Relaxed point defects in CaNi4O8 (R-3m)

Each is one defect in a periodic cell, named by the atoms that it adds and removes. Nearby atoms may have rearranged, and its site needn't be the most stable one. Unless it was free, the lattice is the bulk crystal's, which may come from another functional.

One interstitial O atom (Ca6Ni24O49), relaxed in r2SCAN+U with the lattice free:
79
Lattice="-0.0104 9.8406 0.0055 -8.483 -11.4749 -5.5894 -8.5064 11.4928 5.5882" pbc="T T T"
O -8.585 -5.012 -5.192
O -8.514 -4.95 -3.92
O -6.925 -7.355 -3.783
O -10.031 -7.347 -3.778
O -9.796 -2.354 -3.777
O -7.102 -2.363 -3.773
O -8.477 -0.08 -3.776
Ni -11.315 -3.278 -2.802
Ni -5.66 -3.29 -2.813
Ni -8.469 -3.197 -2.788
Ni -9.903 -0.783 -2.778
Ni -7.068 -0.785 -2.773
Ni -4.258 -0.845 -2.778
Ni -11.362 1.634 -2.782
Ni -5.62 1.624 -2.785
Ni -8.492 1.662 -2.777
Ni -9.96 4.074 -2.774
Ni -7 4.063 -2.795
O -14.166 -1.652 -1.853
O -7.08 5.728 -1.893
O -2.838 -1.678 -1.843
O -5.672 -1.551 -1.781
O -11.322 -1.527 -1.801
O -8.481 -1.488 -1.782
O -12.68 0.746 -1.797
O -4.307 0.721 -1.799
O -10.026 0.793 -1.784
O -6.959 0.788 -1.79
O -11.435 3.232 -1.798
O -5.526 3.205 -1.797
O -14.194 3.379 -1.811
O -8.471 3.425 -1.823
O -2.808 3.37 -1.812
O -12.846 5.68 -1.809
O -9.783 5.696 -1.836
O -4.21 5.67 -1.821
Ca -11.347 -0.001 -0.025
Ca -14.139 4.892 -0.021
Ca -8.482 4.932 -0.036
Ca -2.846 4.89 0.014
Ca -5.672 9.84 0.014
O -12.8 4.147 1.786
O -9.815 4.15 1.765
O -7.183 4.144 1.771
O -4.184 4.14 1.792
O -14.101 6.449 1.773
O -2.871 6.428 1.802
O -8.502 6.452 1.767
O -11.325 6.565 1.819
O -5.682 6.557 1.825
O -12.758 9.023 1.843
O -10.049 9.057 1.793
O -7.002 9.065 1.793
O -4.345 9.062 1.797
O -11.359 11.339 1.797
O -5.681 11.356 1.797
O -14.145 11.481 1.85
O -8.518 11.461 1.833
O -2.855 11.474 1.847
Ni -9.912 5.733 2.76
Ni -7.092 5.732 2.766
Ni -11.354 8.181 2.787
Ni -8.511 8.191 2.773
Ni -5.675 8.187 2.782
Ni -9.931 10.643 2.788
Ni -7.097 10.646 2.786
Ni -4.262 10.647 2.793
Ni -11.321 13.106 2.781
Ni -8.511 13.109 2.77
Ni -5.692 13.106 2.784
Ni -12.729 15.559 2.784
Ni -4.288 15.56 2.795
O -8.517 14.748 3.717
O -8.516 9.94 3.777
O -9.829 12.23 3.772
O -7.196 12.235 3.772
O -7.01 17.149 3.769
O -10.044 17.159 3.757
Ca -8.502 11.514 5.581
